Relaxed structures: Fm-3m ThN(111) on P63/mcm Zr5Al3C(10-11)

13 cells of ThN(111) on 2 of Zr5Al3C(10-11), with [1-32] along [11-2-3]; the film is strained by +4.1% and −3.0% in the plane and −0.5% along its normal. The learned potential PET-MAD placed the film on the substrate, for up to three pairs of terminations. DFT then relaxed up to 6 Å on each side of the interface, with the rest of the substrate held and the rest of the film rigid, and the same atoms of each slab alone.

The interface (36 Al, 12 C, 52 N, 52 Th and 60 Zr atoms), relaxed in r2SCAN+rVV10:
212
Lattice="-4.1485 9.1202 0 -12.4454 -9.1202 0 0 0 38.4" pbc="T T F"
Zr -8.191 -2.328 7.171
Zr -4.042 6.792 7.171
Al -6.574 -4.805 7.305
Al -2.426 4.315 7.305
Zr -12.391 -5.992 7.716
Zr -14.375 0.328 7.709
Al -9.003 0.319 7.666
Zr -6.078 0.327 7.709
Al -0.706 0.319 7.666
Zr -8.243 3.128 7.716
Al -10.788 -3.694 8.033
Al -6.639 5.426 8.033
C -12.506 -0.312 8.546
C -4.21 -0.312 8.546
Zr -11.461 1.652 8.635
Zr -3.165 1.652 8.635
Zr -13.37 -2.519 8.743
Zr -5.073 -2.519 8.743
Al -10.005 -6.363 9.26
Zr -8.322 -3.981 9.323
Al -5.857 2.757 9.26
Zr -4.173 5.139 9.323
Zr -10.618 -1.303 9.662
Zr -2.321 -1.303 9.662
Al -15.822 -1.234 9.665
Al -7.525 -1.234 9.665
Al -14.085 -5.241 9.971
Al -9.937 3.879 9.971
Zr -12.484 -7.605 10.119
Zr -8.336 1.515 10.119
C -12.471 -2.141 10.806
C -4.174 -2.141 10.806
Zr -13.402 -0.025 10.78
Zr -5.106 -0.025 10.78
Zr -11.525 -4.301 10.923
Zr -7.377 4.819 10.923
Zr -8.257 -5.814 11.492
Al -10.784 0.91 11.513
Al -2.487 0.91 11.513
Zr -4.109 3.306 11.492
Zr -14.308 -3.062 11.916
Al -9.12 -3.058 11.918
Zr -6.011 -3.062 11.916
Al -4.972 6.063 11.918
Zr -8.297 -0.315 12.283
Zr -4.149 8.805 12.283
Al -10.783 -7.064 12.354
Al -6.635 2.056 12.354
Zr -11.517 -1.8 12.905
Zr -3.22 -1.8 12.905
C -12.445 -3.931 13.021
C -8.297 5.189 13.021
Zr -13.374 -6.063 13.137
Zr -9.225 3.057 13.137
Al -14.107 -0.798 13.688
Al -5.811 -0.798 13.688
Zr -12.445 1.572 13.758
Zr -4.148 1.572 13.758
Zr -10.589 -4.796 14.127
Al -7.473 -4.796 14.127
Zr -6.44 4.324 14.127
Al -3.324 4.324 14.127
Zr -8.418 -2.041 14.513
Al -9.928 0.386 14.507
Al -1.656 0.392 14.52
Zr -4.285 7.071 14.52
Zr -13.369 -3.545 15.146
Zr -11.499 -7.798 15.242
C -12.438 -5.668 15.24
Zr -5.073 -3.556 15.153
Zr -7.34 1.319 15.291
C -8.271 3.446 15.262
Zr -12.301 -0.315 15.898
Zr -4.026 -0.24 16
Al -10.762 -2.698 16.1
Al -6.665 6.457 16.13
Zr -10.139 2.574 16.297
Zr -1.854 2.596 16.333
Al -13.21 2.458 16.372
Al -4.925 2.501 16.404
Al -14.889 -1.307 16.526
Al -6.588 -1.353 16.587
Zr -8.166 -3.919 16.716
Zr -4.045 5.252 16.731
C -12.357 -7.493 17.345
Zr -11.463 -5.346 17.264
Zr -7.343 3.81 17.334
Zr -0.989 -0.413 17.404
C -8.241 1.618 17.384
Zr -9.258 -0.502 17.463
Zr -12.576 -1.878 18.288
Zr -4.385 -1.937 18.431
Zr -14.667 0.798 18.436
Al -11.716 0.872 18.372
Al -9.933 4.652 18.424
Al -13.974 -4.391 18.495
Zr -6.443 0.799 18.462
Al -3.441 0.905 18.627
Al -10.109 -3.24 18.778
Al -5.914 6.036 18.896
Zr -8.463 -5.645 19.042
Zr -4.155 3.667 18.965
Zr -7.455 -2.205 19.217
Zr -9.306 1.949 19.24
Zr -3.197 7.018 19.172
Zr -13.238 -7.134 19.279
C -4.235 8.943 19.578
C -8.116 -0.121 19.866
Th -2.341 -0.535 21.319
Th -10.645 -5.296 21.395
Th -9.693 -1.588 21.431
Th -7.73 5.127 21.366
Th -13.163 -2.57 21.495
Th -7.054 -4.576 21.606
Th -6.046 -1.037 21.569
Th -12.204 0.995 21.567
Th -5.191 2.283 21.601
Th -1.803 3.147 21.627
Th -15.604 0.212 21.695
Th -4.181 5.809 21.771
Th -8.58 1.577 21.853
N -5.487 -3.27 22.927
N -4.47 0.16 22.903
N -6.317 6.557 22.917
N -10.023 -7.285 22.981
N -12.523 -4.69 22.961
N -9.151 -3.929 22.981
N -11.636 -1.212 22.988
N -7.172 3.211 22.973
N -8.162 -0.543 23.121
N -1.141 0.915 23.127
N -10.758 2.401 23.06
N -3.675 3.684 23.066
N -15.016 -1.91 23.155
Th -11.08 -3.229 24.433
Th -4.048 -1.858 24.422
Th -12.054 -6.734 24.456
Th -8.547 -6.002 24.485
Th -14.574 -3.954 24.516
Th -7.585 -2.525 24.458
Th -13.607 -0.433 24.49
Th -10.161 0.287 24.514
Th -6.596 0.965 24.535
Th -3.115 1.613 24.463
Th -9.184 3.802 24.497
Th -5.676 4.47 24.489
Th -4.698 7.955 24.473
N -10.573 -5.33 26.022
N -13.115 -2.52 26.019
N -9.584 -1.827 26.012
N -6.082 -1.137 26.034
N -2.546 -0.442 26.016
N -15.683 0.263 26.026
N -1.618 3.035 26.048
N -7.683 5.185 26.032
N -7.031 -4.652 26.067
N -12.156 1.003 26.053
N -8.637 1.666 26.065
N -5.111 2.389 26.054
N -4.136 5.854 26.068
Th -12.561 -4.636 27.481
Th -9.05 -3.934 27.481
Th -5.54 -3.233 27.481
Th -15.114 -1.83 27.481
Th -11.603 -1.128 27.481
Th -8.093 -0.427 27.481
Th -4.583 0.275 27.481
Th -1.073 0.977 27.481
Th -14.156 1.678 27.481
Th -10.646 2.38 27.481
Th -7.136 3.081 27.481
Th -3.626 3.783 27.481
Th -6.178 6.589 27.481
N -12.017 -6.699 28.707
N -8.506 -5.997 28.707
N -14.569 -3.892 28.707
N -11.059 -3.191 28.707
N -7.549 -2.489 28.707
N -4.039 -1.788 28.707
N -13.612 -0.385 28.707
N -10.102 0.317 28.707
N -6.592 1.018 28.707
N -3.082 1.72 28.707
N -9.145 3.825 28.707
N -5.634 4.526 28.707
N -4.677 8.034 28.707
Th -10.603 -5.482 30.597
Th -7.093 -4.781 30.597
Th -13.156 -2.676 30.597
Th -9.646 -1.975 30.597
Th -6.136 -1.273 30.597
Th -2.626 -0.572 30.597
Th -15.709 0.13 30.597
Th -12.199 0.831 30.597
Th -8.689 1.533 30.597
Th -5.178 2.235 30.597
Th -1.668 2.936 30.597
Th -7.731 5.041 30.597
Th -4.221 5.742 30.597
N -12.582 -4.714 31.337
N -9.072 -4.012 31.337
N -5.562 -3.311 31.337
N -15.135 -1.907 31.337
N -11.625 -1.206 31.337
N -8.115 -0.504 31.337
N -4.604 0.197 31.337
N -1.094 0.899 31.337
N -14.178 1.6 31.337
N -10.668 2.302 31.337
N -7.157 3.003 31.337
N -3.647 3.705 31.337
N -6.2 6.511 31.337

The strained slab of Fm-3m ThN(111) alone (52 N and 52 Th atoms), relaxed in r2SCAN+rVV10:
104
Lattice="-4.1485 9.1202 0 -12.4454 -9.1202 0 0 0 23.04" pbc="T T F"
Th -10.523 -5.347 6.64
Th -7.013 -4.646 6.639
Th -13.077 -2.541 6.64
Th -9.566 -1.84 6.64
Th -6.056 -1.138 6.639
Th -2.546 -0.436 6.639
Th -15.63 0.266 6.64
Th -12.119 0.967 6.64
Th -8.608 1.668 6.641
Th -5.098 2.368 6.64
Th -1.589 3.071 6.64
Th -7.652 5.177 6.64
Th -4.142 5.878 6.64
N -12.579 -4.709 8.019
N -9.069 -4.007 8.019
N -5.558 -3.306 8.019
N -15.132 -1.903 8.018
N -11.622 -1.202 8.019
N -8.112 -0.5 8.019
N -4.601 0.202 8.019
N -1.091 0.903 8.019
N -14.175 1.605 8.019
N -10.665 2.306 8.018
N -7.154 3.007 8.019
N -3.644 3.709 8.019
N -6.197 6.515 8.019
Th -12.031 -6.789 9.488
Th -8.521 -6.088 9.488
Th -14.584 -3.983 9.488
Th -11.074 -3.281 9.488
Th -7.563 -2.58 9.488
Th -4.053 -1.878 9.488
Th -13.627 -0.475 9.488
Th -10.117 0.226 9.488
Th -6.606 0.927 9.488
Th -3.096 1.629 9.488
Th -9.159 3.734 9.488
Th -5.649 4.435 9.488
Th -4.692 7.943 9.488
N -10.537 -5.381 11.04
N -7.027 -4.679 11.04
N -13.091 -2.575 11.04
N -9.58 -1.873 11.04
N -6.07 -1.172 11.04
N -2.56 -0.47 11.04
N -15.643 0.231 11.04
N -12.133 0.933 11.04
N -8.623 1.634 11.04
N -5.113 2.336 11.04
N -1.603 3.038 11.04
N -7.665 5.142 11.04
N -4.156 5.844 11.04
Th -12.552 -4.673 12.486
Th -9.042 -3.972 12.486
Th -5.532 -3.27 12.486
Th -15.105 -1.867 12.486
Th -11.595 -1.166 12.486
Th -8.085 -0.464 12.486
Th -4.574 0.237 12.486
Th -1.064 0.939 12.486
Th -14.148 1.641 12.486
Th -10.638 2.342 12.486
Th -7.127 3.044 12.486
Th -3.617 3.745 12.486
Th -6.17 6.551 12.486
N -12.008 -6.736 13.711
N -8.498 -6.035 13.711
N -14.561 -3.93 13.711
N -11.051 -3.228 13.711
N -7.541 -2.527 13.711
N -4.03 -1.825 13.711
N -13.604 -0.422 13.711
N -10.094 0.279 13.711
N -6.583 0.981 13.711
N -3.073 1.682 13.711
N -9.136 3.787 13.711
N -5.626 4.489 13.711
N -4.669 7.997 13.711
Th -10.595 -5.52 15.601
Th -7.085 -4.818 15.601
Th -13.148 -2.714 15.601
Th -9.638 -2.012 15.601
Th -6.127 -1.311 15.601
Th -2.617 -0.609 15.601
Th -15.701 0.092 15.601
Th -12.19 0.794 15.601
Th -8.68 1.496 15.601
Th -5.17 2.197 15.601
Th -1.66 2.899 15.601
Th -7.723 5.003 15.601
Th -4.213 5.705 15.601
N -12.574 -4.751 16.341
N -9.063 -4.049 16.341
N -5.553 -3.348 16.341
N -15.127 -1.945 16.341
N -11.616 -1.243 16.341
N -8.106 -0.542 16.341
N -4.596 0.16 16.341
N -1.086 0.861 16.341
N -14.169 1.563 16.341
N -10.659 2.264 16.341
N -7.149 2.966 16.341
N -3.639 3.668 16.341
N -6.192 6.474 16.341

The interface (36 Al, 12 C, 52 N, 52 Th and 60 Zr atoms), relaxed in r2SCAN+rVV10:
212
Lattice="-4.1485 9.1202 0 -12.4454 -9.1202 0 0 0 38.4" pbc="T T F"
Al -9.001 0.31 7.191
Al -0.704 0.31 7.191
Zr -12.544 -5.947 7.273
Zr -14.334 0.424 7.255
Zr -6.037 0.424 7.255
Zr -8.395 3.174 7.273
Al -10.805 -3.731 7.538
Al -6.657 5.389 7.538
C -12.49 -0.3 8.041
C -4.193 -0.3 8.041
Zr -11.431 1.636 8.193
Zr -3.134 1.635 8.193
Zr -13.29 -2.479 8.298
Zr -4.993 -2.479 8.298
Al -9.974 -6.218 8.608
Zr -8.183 -3.939 8.584
Al -5.825 2.902 8.608
Zr -4.035 5.181 8.584
Al -15.806 -1.223 9.097
Al -7.509 -1.223 9.097
Zr -10.613 -1.297 9.191
Zr -2.316 -1.297 9.191
Al -14.133 -5.224 9.493
Al -9.985 3.896 9.493
Zr -12.4 -7.569 9.594
Zr -8.252 1.551 9.594
C -12.463 -2.128 10.3
C -4.166 -2.128 10.3
Zr -13.4 0.007 10.279
Zr -5.103 0.007 10.279
Zr -11.533 -4.305 10.424
Zr -7.385 4.816 10.424
Zr -8.302 -5.783 10.954
Al -10.762 0.95 10.997
Al -2.465 0.95 10.997
Zr -4.153 3.337 10.954
Al -9.086 -3.027 11.253
Al -4.938 6.093 11.253
Zr -14.321 -3.051 11.381
Zr -6.024 -3.051 11.381
Zr -8.284 -0.3 11.771
Zr -4.135 8.82 11.771
Al -10.762 -7.04 11.859
Al -6.613 2.08 11.859
Zr -11.517 -1.8 12.376
Zr -3.22 -1.8 12.376
C -12.445 -3.931 12.492
C -8.297 5.189 12.492
Zr -13.374 -6.063 12.607
Zr -9.225 3.057 12.607
Al -14.107 -0.798 13.158
Al -5.811 -0.798 13.158
Zr -12.445 1.572 13.229
Zr -4.148 1.572 13.229
Zr -10.589 -4.796 13.598
Al -7.473 -4.796 13.598
Zr -6.44 4.324 13.598
Al -3.324 4.324 13.598
Zr -8.297 -2.044 13.967
Al -9.959 0.326 14.037
Al -1.662 0.326 14.037
Zr -4.149 7.076 13.967
Zr -13.375 -3.525 14.504
Zr -5.09 -3.519 14.527
C -12.462 -5.681 14.681
C -8.299 3.414 14.688
Zr -11.486 -7.816 14.759
Zr -7.328 1.301 14.825
Al -10.834 -2.487 15.324
Al -6.664 6.637 15.27
Zr -4.162 -0.165 15.543
Zr -12.405 -0.134 15.488
Zr -10.149 2.553 15.76
Zr -1.875 2.558 15.808
Al -9.057 -6.514 15.904
Al -4.892 2.565 15.995
Al -14.867 -1.476 16.165
Al -6.623 -1.445 16.239
Zr -8.498 -3.754 16.281
Zr -4.328 5.351 16.279
Zr -11.54 -5.27 16.71
Zr -7.386 3.922 16.675
C -12.412 -7.518 16.839
Zr -9.244 -0.46 17
C -8.255 1.612 16.953
Zr -0.916 -0.501 17.053
Al -14.143 -4.041 17.181
Al -5.886 -4.206 17.258
Zr -3.966 -1.931 17.686
Zr -12.287 -1.885 17.793
Zr -14.643 0.787 17.82
Zr -6.43 0.838 18.081
Al -11.597 0.904 18.11
Al -3.409 0.848 18.314
Zr -8.054 -5.53 18.686
Zr -3.643 3.706 18.703
Zr -13.25 -7.143 18.833
Zr -9.188 2.391 18.795
Al -10.05 -3.358 18.894
Zr -7.164 -2.328 18.941
Zr -15.4 -2.036 18.917
Al -5.645 6.013 18.883
Al -10.769 -6.002 19.337
C -16.319 -0.027 19.336
Al -6.4 3.43 19.344
Zr -8.508 5.356 19.492
Zr -12.931 -4.17 19.565
C -7.379 -0.241 19.85
Th -1.75 -0.376 21.226
Th -5.369 -0.891 21.431
Th -14.948 0.518 21.449
Th -12.356 -2.219 21.538
Th -8.936 -1.417 21.498
Th -11.434 1.309 21.522
Th -7.791 1.79 21.597
Th -4.311 2.437 21.652
Th -3.407 5.981 21.743
Th -9.755 -4.973 21.83
Th -6.289 -4.436 21.779
Th -6.879 5.315 21.781
Th -13.266 -5.85 21.877
N -12.745 -8.112 22.926
N -3.715 0.325 22.907
N -13.404 1.869 23
N -5.479 6.885 23.011
N -8.344 -3.54 23.112
N -4.843 -2.938 23.146
N -14.339 -1.614 23.063
N -10.952 -0.941 23.055
N -7.356 -0.301 23.052
N -9.912 2.483 23.059
N -6.412 3.225 23.139
N -2.947 3.916 23.084
N -11.829 -4.328 23.203
Th -6.823 -2.279 24.519
Th -3.293 -1.587 24.469
Th -12.904 -0.161 24.483
Th -9.389 0.515 24.495
Th -5.835 1.167 24.5
Th -2.32 1.828 24.503
Th -8.422 3.979 24.544
Th -3.95 8.209 24.464
Th -11.259 -6.545 24.556
Th -13.849 -3.717 24.553
Th -10.341 -2.957 24.552
Th -11.918 3.308 24.566
Th -4.89 4.668 24.562
N -13.315 -5.808 26.103
N -9.828 -5.072 26.09
N -6.276 -4.399 26.109
N -12.362 -2.296 26.072
N -8.833 -1.57 26.097
N -5.299 -0.923 26.08
N -1.784 -0.24 26.071
N -14.901 0.469 26.068
N -11.368 1.185 26.066
N -7.853 1.891 26.055
N -4.364 2.595 26.07
N -6.937 5.403 26.103
N -3.398 6.099 26.106
Th -12.759 -7.915 27.526
Th -11.801 -4.407 27.526
Th -8.291 -3.706 27.526
Th -4.781 -3.004 27.526
Th -14.354 -1.601 27.526
Th -10.844 -0.9 27.526
Th -7.334 -0.198 27.526
Th -3.824 0.503 27.526
Th -13.397 1.907 27.526
Th -9.887 2.608 27.526
Th -6.377 3.31 27.526
Th -2.866 4.011 27.526
Th -5.419 6.817 27.526
N -11.257 -6.47 28.751
N -13.81 -3.664 28.751
N -10.3 -2.962 28.751
N -6.79 -2.261 28.751
N -3.28 -1.559 28.751
N -12.853 -0.156 28.751
N -9.343 0.545 28.751
N -5.832 1.247 28.751
N -2.322 1.948 28.751
N -11.896 3.351 28.751
N -8.385 4.053 28.751
N -4.875 4.754 28.751
N -3.918 8.262 28.751
Th -13.354 -5.956 30.641
Th -9.844 -5.254 30.641
Th -6.334 -4.553 30.641
Th -12.397 -2.448 30.641
Th -8.887 -1.746 30.641
Th -5.377 -1.045 30.641
Th -1.866 -0.343 30.641
Th -14.95 0.358 30.641
Th -11.44 1.06 30.641
Th -7.929 1.761 30.641
Th -4.419 2.463 30.641
Th -6.972 5.269 30.641
Th -3.462 5.971 30.641
N -12.78 -7.993 31.381
N -11.823 -4.485 31.381
N -8.313 -3.784 31.381
N -4.803 -3.082 31.381
N -14.376 -1.679 31.381
N -10.866 -0.978 31.381
N -7.356 -0.276 31.381
N -3.845 0.426 31.381
N -13.419 1.829 31.381
N -9.908 2.53 31.381
N -6.398 3.232 31.381
N -2.888 3.933 31.381
N -5.441 6.74 31.381

The interface (36 Al, 12 C, 52 N, 52 Th and 60 Zr atoms), relaxed in r2SCAN+rVV10:
212
Lattice="-4.1485 9.1202 0 -12.4454 -9.1202 0 0 0 38.4" pbc="T T F"
Zr -9.16 -5.807 7.159
C -12.692 1.323 7.163
C -4.395 1.323 7.163
Zr -5.011 3.314 7.159
Zr -11.727 -0.628 7.305
Zr -3.43 -0.628 7.305
Zr -8.139 -2.254 7.73
Zr -3.991 6.866 7.73
Al -6.604 -4.73 7.91
Al -2.456 4.391 7.91
Al -9.119 0.38 8.204
Al -0.822 0.38 8.204
Zr -14.4 0.446 8.307
Zr -6.104 0.446 8.307
Zr -12.33 -5.837 8.402
Al -10.774 -3.459 8.376
Zr -8.182 3.283 8.402
Al -6.626 5.661 8.376
Zr -11.518 1.721 9.203
Zr -3.221 1.721 9.203
C -12.501 -0.4 9.315
C -4.204 -0.4 9.315
Zr -13.41 -2.559 9.398
Zr -5.113 -2.558 9.398
Zr -8.417 -4.024 9.939
Zr -4.269 5.097 9.939
Al -10.021 -6.398 9.972
Al -5.872 2.722 9.972
Al -15.855 -1.273 10.315
Zr -10.604 -1.301 10.349
Al -7.559 -1.273 10.315
Zr -2.307 -1.301 10.349
Al -14.134 -5.236 10.631
Al -9.986 3.885 10.631
Zr -12.508 -7.614 10.743
Zr -8.359 1.506 10.743
Zr -13.399 -0.045 11.396
Zr -5.102 -0.046 11.396
Zr -11.529 -4.303 11.541
C -12.456 -2.172 11.463
C -4.159 -2.172 11.463
Zr -7.38 4.818 11.541
Zr -8.297 -5.818 12.192
Al -10.79 0.927 12.158
Al -2.493 0.927 12.158
Zr -4.148 3.302 12.192
Zr -14.302 -3.067 12.56
Al -9.121 -3.067 12.56
Zr -6.005 -3.067 12.56
Al -4.973 6.054 12.56
Zr -8.297 -0.315 12.929
Zr -4.149 8.805 12.929
Al -10.783 -7.064 13
Al -6.635 2.056 13
Zr -11.517 -1.8 13.551
Zr -3.22 -1.8 13.551
C -12.445 -3.931 13.667
C -8.297 5.189 13.667
Zr -13.374 -6.063 13.783
Zr -9.225 3.057 13.783
Zr -12.467 1.482 14.343
Al -14.145 -0.875 14.438
Al -5.847 -0.863 14.406
Zr -4.157 1.516 14.353
Zr -10.59 -4.777 14.749
Zr -6.442 4.34 14.734
Al -7.501 -4.866 14.82
Al -3.362 4.266 14.896
Zr -8.437 -2.111 15.143
Al -9.916 0.368 15.202
Al -1.621 0.369 15.175
Zr -4.287 7.011 15.18
Zr -13.361 -3.573 15.809
Zr -5.079 -3.558 15.801
Zr -11.48 -7.799 15.909
C -12.423 -5.698 15.934
Zr -7.324 1.361 15.868
C -8.313 3.421 15.917
Zr -3.999 -0.203 16.593
Al -10.773 -2.612 16.736
Zr -12.283 -0.155 16.659
Al -9.07 -6.444 16.759
Al -4.885 2.695 16.801
Al -6.612 6.466 16.752
Zr -1.781 2.549 17.043
Al -14.841 -1.327 17.121
Al -6.591 -1.26 17.08
Zr -10.146 2.529 17.079
Zr -8.087 -3.686 17.419
Zr -3.893 5.419 17.635
Zr -7.416 3.734 17.935
Zr -11.473 -5.388 17.981
Zr -0.853 -0.476 18.108
C -12.417 -7.527 18.233
Zr -9.197 -0.353 18.171
C -8.225 1.623 18.23
Zr -12.661 -1.925 18.891
Zr -4.46 -1.897 18.854
Zr -14.55 0.886 18.866
Zr -6.174 0.987 18.856
Al -13.961 -4.452 19.026
Al -3.13 0.816 18.99
Al -9.985 4.707 19.009
Al -11.568 0.851 19.241
Zr -8.484 -5.631 19.316
Al -10.051 -2.984 19.314
Al -6.136 5.794 19.312
Zr -4.317 3.401 19.435
Th -12.985 -7.412 20.992
Th -9.786 2.576 21.371
Th -11.711 -4.296 21.604
Th -8.084 -3.614 21.626
Th -4.589 -2.967 21.635
Th -14.394 -1.476 21.558
Th -10.755 -0.921 21.707
Th -7.255 -0.235 21.723
Th -6.367 3.455 21.678
Th -5.279 7.162 21.726
Th -3.892 0.633 21.818
Th -13.355 1.959 21.808
Th -2.87 4.235 21.767
N -11.294 -6.386 23.004
N -12.865 -0.239 23.049
N -9.299 0.647 23.032
N -8.34 4.067 23.049
N -13.755 -3.592 23.059
N -10.205 -3.02 23.115
N -6.643 -2.282 23.077
N -3.147 -1.528 23.105
N -5.862 1.331 23.129
N -2.222 2.059 23.055
N -11.732 3.387 23.108
N -4.859 4.83 23.135
N -16.192 -0.837 23.167
Th -13.188 -5.708 24.503
Th -9.673 -5.01 24.539
Th -6.142 -4.335 24.507
Th -12.259 -2.218 24.534
Th -8.72 -1.525 24.541
Th -1.702 -0.031 24.539
Th -14.803 0.626 24.533
Th -11.287 1.291 24.519
Th -7.8 1.994 24.526
Th -5.218 -0.813 24.573
Th -4.29 2.74 24.592
Th -6.789 5.535 24.566
Th -3.303 6.209 24.598
N -12.663 -7.784 26.065
N -11.663 -4.321 26.102
N -8.188 -3.617 26.092
N -4.68 -2.907 26.113
N -14.253 -1.48 26.091
N -10.745 -0.806 26.098
N -7.24 -0.092 26.115
N -3.718 0.613 26.106
N -13.289 2.019 26.126
N -9.814 2.697 26.08
N -6.306 3.395 26.116
N -2.76 4.101 26.134
N -5.325 6.969 26.1
Th -11.159 -6.402 27.548
Th -13.711 -3.596 27.548
Th -10.201 -2.894 27.548
Th -6.691 -2.193 27.548
Th -3.181 -1.491 27.548
Th -12.754 -0.088 27.548
Th -9.244 0.613 27.548
Th -5.734 1.315 27.548
Th -2.223 2.017 27.548
Th -11.797 3.42 27.548
Th -8.287 4.121 27.548
Th -4.776 4.823 27.548
Th -3.819 8.331 27.548
N -13.167 -5.659 28.773
N -9.657 -4.957 28.773
N -6.147 -4.255 28.773
N -12.21 -2.151 28.773
N -8.7 -1.449 28.773
N -5.19 -0.748 28.773
N -1.679 -0.046 28.773
N -14.763 0.655 28.773
N -11.253 1.357 28.773
N -7.742 2.058 28.773
N -4.232 2.76 28.773
N -6.785 5.566 28.773
N -3.275 6.268 28.773
Th -12.711 -7.95 30.663
Th -11.754 -4.442 30.663
Th -8.244 -3.741 30.663
Th -4.734 -3.039 30.663
Th -14.307 -1.636 30.663
Th -10.797 -0.935 30.663
Th -7.287 -0.233 30.663
Th -3.776 0.469 30.663
Th -13.35 1.872 30.663
Th -9.839 2.573 30.663
Th -6.329 3.275 30.663
Th -2.819 3.976 30.663
Th -5.372 6.782 30.663
N -11.18 -6.48 31.403
N -13.733 -3.674 31.403
N -10.223 -2.972 31.403
N -6.713 -2.27 31.403
N -3.202 -1.569 31.403
N -12.776 -0.166 31.403
N -9.265 0.536 31.403
N -5.755 1.237 31.403
N -2.245 1.939 31.403
N -11.818 3.342 31.403
N -8.308 4.044 31.403
N -4.798 4.745 31.403
N -3.841 8.253 31.403
